Relaxed point defects in CdSiN2 (Pna21)

Each is one defect in a periodic cell, named by the atoms that it adds and removes. Nearby atoms may have rearranged, and its site needn't be the most stable one. Unless it was free, the lattice is the bulk crystal's, which may come from another functional.

Se in place of one Si atom (Cd16N32SeSi15), loosely relaxed in r2SCAN:
64
Lattice="-5.3795 -6.7143 5.2497 5.3795 -6.7143 5.2497 -5.3795 6.7143 5.2497" pbc="T T T"
N -2.062 2.2 2.274
Cd -0.407 -0.842 2.645
N -0.098 -3.907 4.338
N -2.869 0.473 4.349
N -2.836 -2.374 4.698
N -0.502 -1.05 4.903
Cd 0.446 -5.893 5.25
Si -2.206 -0.887 5.222
Cd -4.948 0.826 5.245
Cd -4.979 -5.894 5.267
Cd -2.167 -4.305 5.284
Cd 3.029 -4.214 5.286
Si 0.362 -2.52 5.271
Se -5.03 -2.381 5.306
Cd -2.335 2.494 5.256
Si -5.044 4.187 5.271
N 2.901 -7.242 6.948
N -2.477 -0.567 6.938
N -2.558 -7.244 6.998
N 0.186 -2.848 6.977
N -5.187 3.885 6.978
N -5.3 -2.784 7.139
N 0.668 -5.589 7.502
N -4.747 -5.542 7.491
N -2.026 -4.519 7.537
N -4.684 1.127 7.476
N -7.36 2.165 7.486
N -2.013 2.211 7.499
Cd 2.334 -9.261 7.811
Cd -0.449 -7.525 7.823
Cd -3.111 -9.248 7.897
Si -3.081 -5.863 7.912
Si 2.342 -5.913 7.897
Si -0.341 -4.213 7.903
Cd -3.099 -2.532 7.856
Cd -5.85 -0.756 7.924
Cd -0.396 -0.846 7.865
Si -3.006 0.81 7.864
Si -5.693 2.503 7.891
Si -5.785 -4.228 7.96
N -3.007 -6.128 9.624
N -0.187 -3.901 9.608
N -8.28 0.513 9.622
N -2.867 0.512 9.574
N -0.275 -10.597 9.663
N -5.63 -3.883 9.651
N -0.861 -7.68 10.02
N -3.347 -8.945 10.134
N -8.745 -2.228 10.133
N -3.377 -2.225 10.115
N -0.671 -1.158 10.108
N -6.068 -1.132 10.163
Si -2.491 -7.493 10.527
Cd -2.268 -4.193 10.5
Si -5.056 -2.511 10.535
Si -2.348 -0.852 10.5
Si -7.756 -0.849 10.544
Cd -4.997 -5.795 10.588
N -2.567 -7.251 12.249
N -5.181 -2.802 12.256
N -4.717 -5.535 12.829
Cd -3.116 -9.245 13.138
Si -3.037 -5.864 13.17
Si -5.729 -4.165 13.157

Se in place of one Si atom (Cd16N32SeSi15, charge +1, atomic moments summing to 0.8 μB), loosely relaxed in r2SCAN:
64
Lattice="-5.3795 -6.7143 5.2497 5.3795 -6.7143 5.2497 -5.3795 6.7143 5.2497" pbc="T T T"
N -2.04 2.205 2.26
Cd -0.404 -0.84 2.633
N -0.15 -3.898 4.351
N -2.877 0.506 4.359
N -2.989 -2.329 4.766
N -0.572 -1.087 4.886
Cd -4.973 -5.927 5.27
Cd 0.428 -5.89 5.255
Cd -2.184 -4.304 5.286
Cd 3.004 -4.223 5.282
Se -5.051 -2.452 5.271
Si 0.348 -2.521 5.277
Si -2.246 -0.828 5.261
Cd -4.943 0.862 5.258
Cd -2.308 2.521 5.252
Si -5.047 4.19 5.275
N -2.528 -7.247 6.994
N 2.895 -7.246 6.968
N 0.187 -2.834 6.983
N -2.491 -0.55 6.963
N -5.19 3.889 6.984
N -5.254 -2.782 7.063
N -4.723 -5.551 7.491
N 0.672 -5.578 7.505
N -2.023 -4.508 7.527
N -4.696 1.137 7.489
N -7.379 2.185 7.498
N -2.02 2.215 7.499
Cd 2.326 -9.258 7.805
Cd -0.427 -7.52 7.815
Cd -3.113 -9.241 7.886
Si -3.051 -5.87 7.908
Si 2.347 -5.898 7.899
Si -5.761 -4.233 7.93
Si -0.338 -4.203 7.905
Cd -3.068 -2.525 7.885
Cd -5.835 -0.759 7.927
Cd -0.399 -0.842 7.877
Si -3.019 0.826 7.883
Si -5.707 2.513 7.896
N -0.277 -10.631 9.65
N -2.939 -6.16 9.62
N -5.599 -3.879 9.617
N -0.195 -3.896 9.611
N -8.283 0.516 9.617
N -2.88 0.52 9.591
N -3.356 -8.947 10.133
N -0.782 -7.745 10.065
N -8.748 -2.224 10.134
N -3.371 -2.219 10.122
N -0.677 -1.156 10.114
N -6.063 -1.137 10.149
Si -2.459 -7.526 10.542
Cd -4.977 -5.826 10.542
Cd -2.272 -4.193 10.504
Si -5.048 -2.511 10.527
Si -7.749 -0.85 10.537
Si -2.351 -0.846 10.512
N -5.182 -2.809 12.25
N -2.538 -7.254 12.25
N -4.719 -5.551 12.794
Cd -3.117 -9.245 13.146
Si -5.733 -4.184 13.126
Si -3.039 -5.867 13.163

Se in place of one Si atom (Cd40N80SeSi39, charge +2), relaxed in r2SCAN:
160
Lattice="0 13.4287 0 5.3795 6.7143 -10.4993 -10.7589 6.7143 -5.2497" pbc="T T T"
N -2.494 12.895 -14.024
N -5.173 17.364 -13.992
N -2.518 19.59 -14.022
N -5.177 24.036 -14.025
N -4.701 14.582 -13.527
N -2.012 15.644 -13.508
N -4.702 21.295 -13.512
N -2.012 22.344 -13.514
Cd -3.09 10.898 -13.125
Cd -5.789 12.58 -13.115
Cd -0.408 12.593 -13.131
Si -3.021 14.264 -13.108
Si -5.736 15.9 -13.101
Si -0.322 15.945 -13.104
Cd -3.01 17.615 -13.069
Cd -0.386 19.317 -13.125
Cd -5.799 19.391 -13.057
Si -3.024 20.981 -13.104
Si -5.719 22.672 -13.108
Si -0.334 22.658 -13.111
N -0.195 9.532 -11.398
N -2.891 13.965 -11.401
N 2.525 13.951 -11.396
N -0.203 16.244 -11.393
N -5.576 16.266 -11.424
N -2.894 20.676 -11.398
N 2.484 20.668 -11.399
N -5.575 22.968 -11.399
N -3.36 11.212 -10.886
N 2.025 11.2 -10.886
N -6.047 12.291 -10.883
N -0.669 12.288 -10.887
N -3.364 17.927 -10.879
N 2.009 17.924 -10.886
N -6.052 19.003 -10.871
N -0.681 18.993 -10.89
Cd -2.285 9.24 -10.5
Cd 2.983 9.196 -10.492
Si -5.039 10.912 -10.484
Si 0.327 10.907 -10.486
Si -7.727 12.595 -10.493
Si -2.353 12.589 -10.487
Si 2.975 12.585 -10.466
Cd -4.967 14.262 -10.496
Cd 0.397 14.265 -10.502
Cd -2.282 15.944 -10.48
Cd -7.666 15.957 -10.494
Cd 3.085 15.962 -10.499
Si -5.042 17.626 -10.485
Si 0.331 17.62 -10.483
Si -7.737 19.306 -10.477
Si -2.355 19.307 -10.48
Si 3.017 19.294 -10.484
Cd -4.965 20.99 -10.48
Cd 0.376 20.959 -10.501
Cd -7.654 22.657 -10.519
N 2.897 6.176 -8.773
N -5.182 10.605 -8.772
N 0.206 10.606 -8.776
N -7.865 12.896 -8.775
N -2.491 12.893 -8.776
N 2.909 12.884 -8.769
N -5.181 17.317 -8.78
N 0.202 17.319 -8.769
N -7.875 19.609 -8.768
N -2.487 19.605 -8.771
N -4.701 7.854 -8.251
N 0.68 7.858 -8.262
N -7.389 8.919 -8.254
N -2.012 8.927 -8.261
N 3.365 8.932 -8.279
N -4.702 14.573 -8.262
N 0.678 14.567 -8.26
N -7.394 15.64 -8.256
N 3.365 15.638 -8.259
N -2.011 15.642 -8.249
Cd -8.418 10.886 -7.978
Si 2.354 7.545 -7.864
Si -3.018 7.551 -7.859
Si -5.704 9.23 -7.86
Si -0.335 9.233 -7.864
Cd -3.09 10.901 -7.88
Cd 2.266 10.902 -7.853
Cd -5.765 12.602 -7.888
Cd -0.412 12.595 -7.879
Si -8.401 14.268 -7.866
Si -3.022 14.265 -7.861
Si 2.352 14.268 -7.859
Si -5.713 15.947 -7.863
Si -0.331 15.945 -7.857
Cd -8.475 17.615 -7.878
Cd -3.092 17.615 -7.879
Cd 2.283 17.614 -7.879
Cd -5.78 19.308 -7.877
Cd -0.403 19.31 -7.879
Si -8.406 20.978 -7.859
N 2.503 7.257 -6.153
N -0.199 9.541 -6.153
N -5.577 16.249 -6.151
N -8.28 7.238 -6.148
N -2.879 7.248 -6.148
N -5.576 9.532 -6.146
N -8.287 13.954 -6.148
N -2.893 13.962 -6.147
N 2.492 13.96 -6.149
N -0.192 16.247 -6.139
N -8.724 11.175 -5.666
N 2.024 4.498 -5.627
N -0.664 5.573 -5.626
N -3.371 11.217 -5.633
N 2.018 11.214 -5.627
N -6.078 12.266 -5.643
N -0.676 12.286 -5.633
N -8.743 17.925 -5.635
N -3.361 17.926 -5.633
N -6.051 18.998 -5.634
Cd -4.949 7.532 -5.252
Cd 0.412 7.561 -5.279
Cd -2.283 9.243 -5.259
Cd 0.403 14.249 -5.263
Cd -4.967 14.262 -5.26
Cd -7.645 15.969 -5.253
Cd -2.29 15.953 -5.269
Si 0.343 4.196 -5.242
Si -2.35 5.872 -5.243
Cd -10.336 7.455 -5.234
Cd -7.593 9.157 -5.239
Se -10.431 10.909 -5.238
Si -5.044 10.904 -5.231
Si 0.333 10.91 -5.236
Si -7.715 12.633 -5.219
Si -2.357 12.589 -5.236
Cd -10.32 14.348 -5.237
Si -10.422 17.623 -5.237
Si -5.041 17.621 -5.237
Si -7.728 19.294 -5.233
N 0.211 3.905 -3.509
N -2.489 6.174 -3.525
N -5.184 10.608 -3.52
N 0.201 10.607 -3.525
N -2.488 12.895 -3.523
N -5.183 17.317 -3.524
N -4.699 7.852 -3
N 0.682 7.87 -3.013
N -2.016 8.926 -3.013
N -4.702 14.57 -3.016
N 0.668 14.579 -2.987
N -2.014 15.652 -2.989
Si -0.339 2.518 -2.666
Cd -0.391 5.93 -2.736
Cd -3.109 4.195 -2.648
Si -3.018 7.55 -2.614
Si -0.341 9.24 -2.618
Cd -3.093 10.901 -2.632
Cd -0.412 12.587 -2.639
Si -3.025 14.261 -2.612
N -0.227 2.786 -0.868
N -0.213 9.546 -0.905
N -0.656 5.61 -0.426
N -0.684 12.273 -0.395

Se in place of one Si atom (Cd16N32SeSi15, charge +2), relaxed in HSE06:
64
Lattice="-5.3795 -6.7143 5.2497 5.3795 -6.7143 5.2497 -5.3795 6.7143 5.2497" pbc="T T T"
N -2.013 2.221 2.233
Cd -0.418 -0.842 2.623
N -0.196 -3.895 4.355
N -2.894 0.542 4.355
N -3.361 -2.247 4.842
N -0.693 -1.148 4.864
Cd 0.423 -5.883 5.247
Cd -2.271 2.546 5.246
Cd -4.948 -5.962 5.272
Cd -2.216 -4.267 5.258
Cd 3.009 -4.22 5.262
Se -5.053 -2.516 5.262
Si 0.325 -2.522 5.269
Si -2.339 -0.792 5.281
Cd -4.931 0.915 5.26
Si -5.052 4.198 5.264
N -2.497 -7.253 6.976
N 2.887 -7.249 6.981
N -5.176 -2.784 6.997
N 0.193 -2.812 6.979
N -2.517 -0.546 6.979
N -5.191 3.9 6.977
N -4.7 -5.572 7.488
N 0.678 -5.565 7.493
N -2.019 -4.493 7.489
N -4.702 1.149 7.488
N -7.394 2.21 7.499
N -2.011 2.221 7.504
Cd 2.313 -9.256 7.78
Cd -0.406 -7.507 7.778
Cd -3.119 -9.233 7.859
Si -3.018 -5.877 7.888
Si 2.354 -5.874 7.887
Si -5.73 -4.243 7.9
Si -0.333 -4.19 7.888
Cd -3.027 -2.524 7.925
Cd -5.814 -0.754 7.928
Cd -0.412 -0.831 7.873
Si -3.026 0.842 7.893
Si -5.714 2.526 7.889
N -0.213 -10.631 9.629
N -2.864 -6.188 9.602
N -5.567 -3.884 9.585
N -0.211 -3.886 9.598
N -8.278 0.525 9.6
N -2.885 0.536 9.601
N -3.365 -8.943 10.117
N -0.659 -7.83 10.087
N -8.748 -2.225 10.12
N -3.361 -2.218 10.126
N -6.055 -1.138 10.124
N -0.681 -1.143 10.108
Si -2.408 -7.56 10.532
Cd -4.961 -5.881 10.488
Cd -2.268 -4.199 10.499
Si -5.039 -2.51 10.506
Si -7.741 -0.851 10.513
Si -2.353 -0.837 10.516
N -2.486 -7.259 12.231
N -5.179 -2.808 12.231
N -4.709 -5.569 12.749
Cd -3.121 -9.24 13.14
Si -3.027 -5.875 13.14
Si -5.717 -4.196 13.082

Se in place of one Si atom (Cd16N32SeSi15, charge +1, atomic moments summing to 0.8 μB), loosely relaxed in HSE06:
64
Lattice="-5.3795 -6.7143 5.2497 5.3795 -6.7143 5.2497 -5.3795 6.7143 5.2497" pbc="T T T"
N -2.046 2.209 2.258
Cd -0.412 -0.836 2.637
N -0.148 -3.903 4.352
N -2.878 0.509 4.361
N -2.942 -2.332 4.757
N -0.557 -1.072 4.889
Cd -4.967 -5.923 5.269
Cd 0.44 -5.892 5.258
Cd -2.177 -4.306 5.29
Cd 3.006 -4.225 5.282
Se -5.069 -2.453 5.268
Si 0.346 -2.52 5.276
Si -2.234 -0.825 5.259
Cd -4.936 0.854 5.257
Cd -2.295 2.522 5.254
Si -5.045 4.19 5.277
N -2.528 -7.251 6.997
N 2.896 -7.247 6.967
N -5.269 -2.782 7.028
N 0.183 -2.831 6.985
N -2.488 -0.551 6.964
N -5.191 3.893 6.987
N 0.667 -5.583 7.509
N -4.722 -5.548 7.487
N -2.025 -4.505 7.531
N -4.7 1.13 7.486
N -7.38 2.184 7.493
N -2.023 2.22 7.502
Cd 2.319 -9.259 7.81
Cd -0.437 -7.52 7.818
Cd -3.125 -9.242 7.889
Si -3.051 -5.87 7.908
Si 2.345 -5.898 7.898
Si -5.765 -4.23 7.919
Si -0.34 -4.203 7.906
Cd -3.082 -2.524 7.875
Cd -5.848 -0.761 7.93
Cd -0.408 -0.839 7.879
Si -3.021 0.826 7.882
Si -5.708 2.512 7.894
N -2.932 -6.164 9.622
N -5.597 -3.874 9.609
N -0.193 -3.901 9.616
N -8.284 0.518 9.62
N -2.881 0.52 9.592
N -0.285 -10.612 9.656
N -3.358 -8.954 10.134
N -0.782 -7.783 10.086
N -8.744 -2.228 10.135
N -3.368 -2.222 10.116
N -0.672 -1.153 10.114
N -6.061 -1.132 10.147
Si -2.462 -7.535 10.545
Cd -4.963 -5.815 10.545
Cd -2.262 -4.194 10.503
Si -5.046 -2.507 10.522
Si -7.75 -0.851 10.536
Si -2.348 -0.848 10.511
N -5.182 -2.803 12.249
N -2.543 -7.258 12.254
N -4.722 -5.547 12.802
Cd -3.13 -9.247 13.148
Si -5.735 -4.177 13.127
Si -3.04 -5.866 13.164

Se in place of one Si atom (Cd16N32SeSi15), loosely relaxed in HSE06:
64
Lattice="-5.3795 -6.7143 5.2497 5.3795 -6.7143 5.2497 -5.3795 6.7143 5.2497" pbc="T T T"
N -2.068 2.199 2.266
Cd -0.419 -0.838 2.656
N -0.076 -3.916 4.335
N -2.864 0.472 4.35
N -2.722 -2.383 4.704
N -0.457 -0.999 4.92
Si -2.176 -0.895 5.22
Cd -4.924 0.823 5.242
Cd -2.314 2.491 5.244
Cd -4.978 -5.89 5.259
Cd 0.454 -5.891 5.259
Cd -2.158 -4.312 5.293
Cd 3.003 -4.23 5.282
Si 0.352 -2.512 5.266
Se -5.093 -2.392 5.28
Si -5.042 4.188 5.274
N 2.898 -7.25 6.945
N -2.468 -0.564 6.942
N -2.55 -7.251 7.008
N 0.179 -2.848 6.977
N -5.192 3.893 6.982
N -5.337 -2.765 7.064
N 0.659 -5.601 7.514
N -4.738 -5.533 7.483
N -2.027 -4.514 7.546
N -4.691 1.117 7.468
N -7.36 2.161 7.484
N -2.026 2.218 7.485
Cd -0.456 -7.529 7.835
Cd -3.112 -2.527 7.821
Cd -3.131 -9.252 7.903
Cd 2.321 -9.261 7.857
Si -3.072 -5.861 7.917
Si 2.343 -5.92 7.896
Si -5.789 -4.221 7.928
Si -0.343 -4.211 7.907
Cd -0.406 -0.842 7.862
Cd -5.869 -0.749 7.935
Si -3.009 0.808 7.86
Si -5.694 2.504 7.891
N -2.971 -6.136 9.629
N -5.619 -3.861 9.618
N -0.181 -3.908 9.615
N -8.285 0.515 9.631
N -2.872 0.508 9.572
N -0.325 -10.597 9.661
N -3.352 -8.956 10.142
N -0.859 -7.739 10.08
N -8.739 -2.234 10.138
N -3.375 -2.227 10.096
N -0.666 -1.155 10.105
N -6.065 -1.121 10.162
Si -2.508 -7.509 10.546
Cd -2.255 -4.182 10.504
Si -5.051 -2.501 10.527
Si -2.346 -0.857 10.496
Si -7.757 -0.85 10.548
Cd -4.964 -5.755 10.586
N -2.583 -7.258 12.262
N -5.183 -2.799 12.252
N -4.722 -5.526 12.838
Cd -3.137 -9.253 13.144
Si -5.744 -4.162 13.149
Si -3.041 -5.861 13.177
